Relaxed crystal structures

Ca7AgNb8F48 (P-1), relaxed in r2SCAN:
{"group": "P-1", "cell": {"a": 10.241, "b": 11.969, "c": 12.02, "alpha": 119.84, "beta": 106.87, "gamma": 90.05}, "sites": [["Ag", "1a", 0, 0, 0], ["Ca", "1b", 0, 0, 0.5], ["Ca", "1c", 0, 0.5, 0], ["Ca", "1g", 0, 0.5, 0.5], ["Ca", "2i", 0.4951, 0.2503, 0.4972], ["Ca", "2i", 0.5, 0.2495, 0.0014], ["Nb", "2i", 0.2504, 0.3753, 0.751], ["Nb", "2i", 0.251, 0.8731, 0.7475], ["Nb", "2i", 0.252, 0.3783, 0.2513], ["Nb", "2i", 0.2518, 0.8721, 0.2522], ["F", "2i", 0.114, 0.4231, 0.131], ["F", "2i", 0.1175, 0.9151, 0.1402], ["F", "2i", 0.1209, 0.9321, 0.6364], ["F", "2i", 0.1303, 0.4366, 0.6395], ["F", "2i", 0.1331, 0.4201, 0.3676], ["F", "2i", 0.1371, 0.4213, 0.8715], ["F", "2i", 0.1393, 0.9026, 0.8572], ["F", "2i", 0.1388, 0.9175, 0.3746], ["F", "2i", 0.146, 0.6908, 0.6193], ["F", "2i", 0.1493, 0.1936, 0.6306], ["F", "2i", 0.1529, 0.6874, 0.1413], ["F", "2i", 0.1706, 0.1988, 0.1445], ["F", "2i", 0.3448, 0.5611, 0.364], ["F", "2i", 0.3514, 0.557, 0.8715], ["F", "2i", 0.3559, 0.0562, 0.3665], ["F", "2i", 0.3587, 0.0544, 0.8702], ["F", "2i", 0.3647, 0.3287, 0.6301], ["F", "2i", 0.3661, 0.8348, 0.6328], ["F", "2i", 0.3696, 0.8263, 0.1344], ["F", "2i", 0.3717, 0.3142, 0.862], ["F", "2i", 0.3723, 0.3427, 0.1368], ["F", "2i", 0.3848, 0.814, 0.8566], ["F", "2i", 0.3859, 0.8262, 0.3692], ["F", "2i", 0.3926, 0.3382, 0.3764]]}

Ca7GaNb8F48 (P-1), relaxed in r2SCAN:
{"group": "P-1", "cell": {"a": 10.168, "b": 11.864, "c": 12.026, "alpha": 60.69, "beta": 72.24, "gamma": 73.01}, "sites": [["Ca", "1a", 0, 0, 0], ["Ca", "1b", 0, 0, 0.5], ["Ca", "1c", 0, 0.5, 0], ["Ca", "2i", 0.4921, 0.2512, 0.2542], ["Ca", "2i", 0.4993, 0.7497, 0.2508], ["Ga", "1g", 0, 0.5, 0.5], ["Nb", "2i", 0.2502, 0.1249, 0.1245], ["Nb", "2i", 0.2511, 0.6275, 0.6284], ["Nb", "2i", 0.254, 0.6314, 0.1162], ["Nb", "2i", 0.2559, 0.1174, 0.6283], ["F", "2i", 0.0963, 0.5904, 0.6029], ["F", "2i", 0.1105, 0.5802, 0.0759], ["F", "2i", 0.1115, 0.079, 0.5765], ["F", "2i", 0.1133, 0.0735, 0.0782], ["F", "2i", 0.1307, 0.0917, 0.7991], ["F", "2i", 0.1418, 0.621, 0.2779], ["F", "2i", 0.1482, 0.0739, 0.3057], ["F", "2i", 0.1533, 0.3089, 0.0658], ["F", "2i", 0.1526, 0.5804, 0.8127], ["F", "2i", 0.1543, 0.8138, 0.5721], ["F", "2i", 0.1652, 0.8193, 0.0328], ["F", "2i", 0.1925, 0.3013, 0.5494], ["F", "2i", 0.3359, 0.9307, 0.7033], ["F", "2i", 0.3442, 0.4428, 0.1952], ["F", "2i", 0.3462, 0.9408, 0.1837], ["F", "2i", 0.3514, 0.1762, 0.9433], ["F", "2i", 0.354, 0.4434, 0.6824], ["F", "2i", 0.356, 0.6738, 0.4463], ["F", "2i", 0.3713, 0.6535, 0.9468], ["F", "2i", 0.3806, 0.1406, 0.456], ["F", "2i", 0.3872, 0.1766, 0.1717], ["F", "2i", 0.4006, 0.1529, 0.6833], ["F", "2i", 0.4006, 0.671, 0.6638], ["F", "2i", 0.4007, 0.6798, 0.1562]]}

Ca7CoNb8F48 (P-1), relaxed in r2SCAN:
{"group": "P-1", "cell": {"a": 9.613, "b": 11.634, "c": 11.957, "alpha": 61.28, "beta": 72.46, "gamma": 89.63}, "sites": [["Ca", "1a", 0, 0, 0], ["Ca", "1b", 0, 0, 0.5], ["Ca", "1c", 0, 0.5, 0], ["Ca", "2i", 0.49, 0.2466, 0.0019], ["Ca", "2i", 0.4993, 0.2493, 0.501], ["Co", "1g", 0, 0.5, 0.5], ["Nb", "2i", 0.2416, 0.3775, 0.7432], ["Nb", "2i", 0.2417, 0.3811, 0.2559], ["Nb", "2i", 0.2438, 0.8638, 0.2554], ["Nb", "2i", 0.2519, 0.8745, 0.7517], ["F", "2i", 0.0867, 0.2189, 0.8736], ["F", "2i", 0.0913, 0.7172, 0.8737], ["F", "2i", 0.092, 0.2189, 0.3727], ["F", "2i", 0.0978, 0.6986, 0.376], ["F", "2i", 0.123, 0.9632, 0.1428], ["F", "2i", 0.126, 0.4669, 0.6222], ["F", "2i", 0.127, 0.4779, 0.1385], ["F", "2i", 0.1375, 0.9706, 0.6316], ["F", "2i", 0.1547, 0.4516, 0.3805], ["F", "2i", 0.1763, 0.9446, 0.372], ["F", "2i", 0.1793, 0.4626, 0.8555], ["F", "2i", 0.1875, 0.9597, 0.8634], ["F", "2i", 0.3087, 0.2868, 0.6374], ["F", "2i", 0.3171, 0.7951, 0.1292], ["F", "2i", 0.3176, 0.7899, 0.6393], ["F", "2i", 0.3266, 0.3074, 0.1333], ["F", "2i", 0.3595, 0.2839, 0.8625], ["F", "2i", 0.3618, 0.2835, 0.3682], ["F", "2i", 0.3662, 0.7786, 0.8711], ["F", "2i", 0.369, 0.7743, 0.3661], ["F", "2i", 0.3936, 0.0287, 0.1338], ["F", "2i", 0.3966, 0.5392, 0.1379], ["F", "2i", 0.3997, 0.5348, 0.6202], ["F", "2i", 0.4114, 0.0317, 0.6265]]}

Ca7AuNb8F48 (P-1), relaxed in r2SCAN:
{"group": "P-1", "cell": {"a": 10.148, "b": 11.825, "c": 12.002, "alpha": 60.8, "beta": 72.31, "gamma": 73.05}, "sites": [["Ca", "1a", 0, 0, 0], ["Ca", "1b", 0, 0, 0.5], ["Ca", "1c", 0, 0.5, 0], ["Ca", "2i", 0.4959, 0.2512, 0.2535], ["Ca", "2i", 0.4993, 0.7496, 0.2507], ["Au", "1g", 0, 0.5, 0.5], ["Nb", "2i", 0.2486, 0.626, 0.6266], ["Nb", "2i", 0.2508, 0.1252, 0.1248], ["Nb", "2i", 0.2529, 0.6297, 0.1191], ["Nb", "2i", 0.2539, 0.1207, 0.627], ["F", "2i", 0.0939, 0.5911, 0.5973], ["F", "2i", 0.1091, 0.0806, 0.5769], ["F", "2i", 0.1086, 0.5808, 0.0768], ["F", "2i", 0.1119, 0.0758, 0.0782], ["F", "2i", 0.1312, 0.0917, 0.7996], ["F", "2i", 0.1417, 0.6171, 0.282], ["F", "2i", 0.1464, 0.0786, 0.3048], ["F", "2i", 0.1461, 0.5836, 0.8092], ["F", "2i", 0.1558, 0.8141, 0.5665], ["F", "2i", 0.1583, 0.3111, 0.0619], ["F", "2i", 0.1646, 0.8183, 0.0373], ["F", "2i", 0.1879, 0.3049, 0.5512], ["F", "2i", 0.3349, 0.9334, 0.6998], ["F", "2i", 0.3426, 0.9392, 0.1877], ["F", "2i", 0.3442, 0.4409, 0.1951], ["F", "2i", 0.3486, 0.4406, 0.6856], ["F", "2i", 0.3548, 0.1715, 0.945], ["F", "2i", 0.3582, 0.6684, 0.4465], ["F", "2i", 0.3686, 0.6536, 0.9483], ["F", "2i", 0.3775, 0.1459, 0.4538], ["F", "2i", 0.3902, 0.175, 0.1721], ["F", "2i", 0.3975, 0.6684, 0.6649], ["F", "2i", 0.4005, 0.155, 0.6813], ["F", "2i", 0.4016, 0.6766, 0.1585]]}

Ca7Nb8VF48 (P-1), relaxed in r2SCAN:
{"group": "P-1", "cell": {"a": 9.671, "b": 11.632, "c": 11.996, "alpha": 118.83, "beta": 91.62, "gamma": 108.27}, "sites": [["Ca", "1a", 0, 0, 0], ["Ca", "1b", 0, 0, 0.5], ["Ca", "1c", 0, 0.5, 0], ["Ca", "2i", 0.4903, 0.9985, 0.2482], ["Ca", "2i", 0.4985, 0.4996, 0.2504], ["Nb", "2i", 0.2424, 0.7435, 0.3794], ["Nb", "2i", 0.243, 0.2574, 0.378], ["Nb", "2i", 0.2445, 0.7455, 0.8653], ["Nb", "2i", 0.2519, 0.2488, 0.8746], ["V", "1g", 0, 0.5, 0.5], ["F", "2i", 0.0855, 0.8234, 0.4193], ["F", "2i", 0.0871, 0.8252, 0.9149], ["F", "2i", 0.0904, 0.3469, 0.4301], ["F", "2i", 0.0928, 0.3277, 0.917], ["F", "2i", 0.1192, 0.0974, 0.2062], ["F", "2i", 0.1276, 0.5979, 0.6836], ["F", "2i", 0.1331, 0.5907, 0.2009], ["F", "2i", 0.1342, 0.0913, 0.6994], ["F", "2i", 0.166, 0.6222, 0.4576], ["F", "2i", 0.1779, 0.6256, 0.9423], ["F", "2i", 0.1823, 0.1437, 0.4621], ["F", "2i", 0.1897, 0.1381, 0.9612], ["F", "2i", 0.3049, 0.3644, 0.2885], ["F", "2i", 0.3156, 0.3615, 0.7899], ["F", "2i", 0.3164, 0.87, 0.7943], ["F", "2i", 0.3195, 0.865, 0.3031], ["F", "2i", 0.3572, 0.8976, 0.5555], ["F", "2i", 0.3595, 0.8972, 0.0445], ["F", "2i", 0.369, 0.4087, 0.0495], ["F", "2i", 0.3691, 0.4121, 0.5501], ["F", "2i", 0.3962, 0.1707, 0.328], ["F", "2i", 0.403, 0.6667, 0.8215], ["F", "2i", 0.4029, 0.6679, 0.3394], ["F", "2i", 0.4105, 0.1704, 0.8319]]}

Ca7CuNb8F48 (P-1), relaxed in r2SCAN:
{"group": "P-1", "cell": {"a": 10.183, "b": 11.573, "c": 11.771, "alpha": 61.39, "beta": 72.04, "gamma": 73.06}, "sites": [["Ca", "1a", 0, 0, 0], ["Ca", "1b", 0, 0, 0.5], ["Ca", "1c", 0, 0.5, 0], ["Ca", "2i", 0.4909, 0.7494, 0.7511], ["Ca", "2i", 0.4993, 0.252, 0.7497], ["Cu", "1g", 0, 0.5, 0.5], ["Nb", "2i", 0.2427, 0.6225, 0.6212], ["Nb", "2i", 0.244, 0.6201, 0.135], ["Nb", "2i", 0.2456, 0.1335, 0.621], ["Nb", "2i", 0.2534, 0.1246, 0.1261], ["F", "2i", 0.0924, 0.7825, 0.5895], ["F", "2i", 0.1006, 0.7844, 0.0792], ["F", "2i", 0.1046, 0.2828, 0.081], ["F", "2i", 0.1088, 0.2922, 0.5708], ["F", "2i", 0.125, 0.043, 0.7956], ["F", "2i", 0.1294, 0.5362, 0.3041], ["F", "2i", 0.1326, 0.5289, 0.8007], ["F", "2i", 0.1399, 0.0256, 0.3006], ["F", "2i", 0.1613, 0.5546, 0.5446], ["F", "2i", 0.1627, 0.0534, 0.0523], ["F", "2i", 0.1644, 0.5428, 0.0565], ["F", "2i", 0.165, 0.0565, 0.5431], ["F", "2i", 0.3275, 0.6934, 0.6981], ["F", "2i", 0.3312, 0.7038, 0.2007], ["F", "2i", 0.3331, 0.2001, 0.7031], ["F", "2i", 0.3483, 0.1943, 0.1987], ["F", "2i", 0.3591, 0.7198, 0.4466], ["F", "2i", 0.3611, 0.702, 0.9596], ["F", "2i", 0.3672, 0.2236, 0.9513], ["F", "2i", 0.3791, 0.2108, 0.4503], ["F", "2i", 0.3826, 0.9675, 0.6725], ["F", "2i", 0.3971, 0.4609, 0.1794], ["F", "2i", 0.398, 0.4666, 0.6594], ["F", "2i", 0.4028, 0.9666, 0.1697]]}

Ca7FeNb8F48 (P-1), relaxed in r2SCAN:
{"group": "P-1", "cell": {"a": 9.639, "b": 11.646, "c": 11.955, "alpha": 61.35, "beta": 72.38, "gamma": 89.61}, "sites": [["Ca", "1a", 0, 0, 0], ["Ca", "1b", 0, 0, 0.5], ["Ca", "1c", 0, 0.5, 0], ["Ca", "2i", 0.4909, 0.2463, 0.0027], ["Ca", "2i", 0.4984, 0.2493, 0.5012], ["Fe", "1g", 0, 0.5, 0.5], ["Nb", "2i", 0.2419, 0.3811, 0.2554], ["Nb", "2i", 0.2432, 0.3773, 0.7446], ["Nb", "2i", 0.245, 0.8643, 0.2549], ["Nb", "2i", 0.2516, 0.8743, 0.7512], ["F", "2i", 0.0911, 0.2178, 0.8758], ["F", "2i", 0.0927, 0.717, 0.8733], ["F", "2i", 0.0937, 0.2195, 0.3742], ["F", "2i", 0.099, 0.6981, 0.3792], ["F", "2i", 0.1223, 0.9594, 0.1447], ["F", "2i", 0.1239, 0.4646, 0.6267], ["F", "2i", 0.1252, 0.4775, 0.1393], ["F", "2i", 0.1361, 0.9696, 0.6325], ["F", "2i", 0.1575, 0.4545, 0.3807], ["F", "2i", 0.1757, 0.9452, 0.372], ["F", "2i", 0.1811, 0.4625, 0.8576], ["F", "2i", 0.1863, 0.9589, 0.864], ["F", "2i", 0.3097, 0.2873, 0.6371], ["F", "2i", 0.3171, 0.7935, 0.1299], ["F", "2i", 0.3176, 0.7907, 0.6375], ["F", "2i", 0.325, 0.3067, 0.1336], ["F", "2i", 0.3632, 0.2849, 0.3677], ["F", "2i", 0.3633, 0.2851, 0.8618], ["F", "2i", 0.3667, 0.7791, 0.8695], ["F", "2i", 0.3709, 0.7775, 0.3633], ["F", "2i", 0.3938, 0.0303, 0.1314], ["F", "2i", 0.3949, 0.5389, 0.1367], ["F", "2i", 0.3979, 0.5354, 0.6191], ["F", "2i", 0.4092, 0.032, 0.6263]]}

Ca7MgNb8F48 (P-1), relaxed in r2SCAN:
{"group": "P-1", "cell": {"a": 9.576, "b": 11.622, "c": 11.962, "alpha": 61.08, "beta": 72.39, "gamma": 89.43}, "sites": [["Ca", "1a", 0, 0, 0], ["Ca", "1b", 0, 0, 0.5], ["Ca", "1c", 0, 0.5, 0], ["Ca", "2i", 0.4884, 0.2462, 0.0026], ["Ca", "2i", 0.4981, 0.249, 0.5008], ["Mg", "1g", 0, 0.5, 0.5], ["Nb", "2i", 0.2406, 0.378, 0.7421], ["Nb", "2i", 0.2407, 0.382, 0.2558], ["Nb", "2i", 0.2436, 0.8611, 0.2565], ["Nb", "2i", 0.252, 0.8743, 0.7519], ["F", "2i", 0.0841, 0.2199, 0.8737], ["F", "2i", 0.0891, 0.7186, 0.8728], ["F", "2i", 0.091, 0.2197, 0.368], ["F", "2i", 0.0993, 0.6914, 0.3794], ["F", "2i", 0.1202, 0.9596, 0.1463], ["F", "2i", 0.1248, 0.4675, 0.6185], ["F", "2i", 0.1288, 0.4828, 0.1348], ["F", "2i", 0.1391, 0.9735, 0.6302], ["F", "2i", 0.1533, 0.4506, 0.3834], ["F", "2i", 0.1746, 0.9395, 0.3752], ["F", "2i", 0.1794, 0.4648, 0.8524], ["F", "2i", 0.1886, 0.96, 0.8634], ["F", "2i", 0.3067, 0.2851, 0.6387], ["F", "2i", 0.3164, 0.795, 0.1285], ["F", "2i", 0.3169, 0.7896, 0.6393], ["F", "2i", 0.3249, 0.3098, 0.1313], ["F", "2i", 0.358, 0.2804, 0.3721], ["F", "2i", 0.358, 0.2833, 0.8628], ["F", "2i", 0.3654, 0.776, 0.8724], ["F", "2i", 0.3706, 0.7732, 0.3654], ["F", "2i", 0.3921, 0.0284, 0.1347], ["F", "2i", 0.3961, 0.5396, 0.1427], ["F", "2i", 0.3996, 0.5351, 0.618], ["F", "2i", 0.4141, 0.03, 0.6276]]}

Ca7InNb8F48 (P-1), relaxed in r2SCAN:
{"group": "P-1", "cell": {"a": 10.066, "b": 11.721, "c": 12.041, "alpha": 61.33, "beta": 71.52, "gamma": 73.07}, "sites": [["Ca", "1a", 0, 0, 0], ["Ca", "1b", 0, 0, 0.5], ["Ca", "1c", 0, 0.5, 0], ["Ca", "2i", 0.4888, 0.2534, 0.2557], ["Ca", "2i", 0.4986, 0.75, 0.2516], ["In", "1g", 0, 0.5, 0.5], ["Nb", "2i", 0.2504, 0.1253, 0.1243], ["Nb", "2i", 0.2515, 0.6285, 0.6303], ["Nb", "2i", 0.2553, 0.6351, 0.1122], ["Nb", "2i", 0.2598, 0.1128, 0.6297], ["F", "2i", 0.0824, 0.5974, 0.6188], ["F", "2i", 0.1043, 0.5863, 0.077], ["F", "2i", 0.1062, 0.0757, 0.0831], ["F", "2i", 0.1066, 0.0827, 0.5797], ["F", "2i", 0.1337, 0.0961, 0.7995], ["F", "2i", 0.1398, 0.6425, 0.268], ["F", "2i", 0.1476, 0.0816, 0.3055], ["F", "2i", 0.1593, 0.5866, 0.8158], ["F", "2i", 0.1596, 0.3124, 0.0636], ["F", "2i", 0.1638, 0.8188, 0.5688], ["F", "2i", 0.1757, 0.8251, 0.0217], ["F", "2i", 0.2113, 0.2995, 0.5492], ["F", "2i", 0.3297, 0.9231, 0.7064], ["F", "2i", 0.3343, 0.4437, 0.1999], ["F", "2i", 0.3389, 0.9377, 0.1863], ["F", "2i", 0.3475, 0.4408, 0.6862], ["F", "2i", 0.3513, 0.1697, 0.943], ["F", "2i", 0.3523, 0.6677, 0.4474], ["F", "2i", 0.3755, 0.6443, 0.9459], ["F", "2i", 0.3818, 0.1301, 0.4566], ["F", "2i", 0.3936, 0.1758, 0.1671], ["F", "2i", 0.4086, 0.6785, 0.1507], ["F", "2i", 0.4119, 0.142, 0.683], ["F", "2i", 0.4142, 0.6668, 0.6557]]}

CaNbF6 (R-3m), relaxed in HSE06:
{"group": "R-3m", "cell": {"a": 6.094, "c": 14.161}, "sites": [["Ca", "3a", 0, 0, 0], ["Nb", "3b", 0, 0, 0.5], ["F", "18h", 0.1573, 0.8427, 0.5756]]}
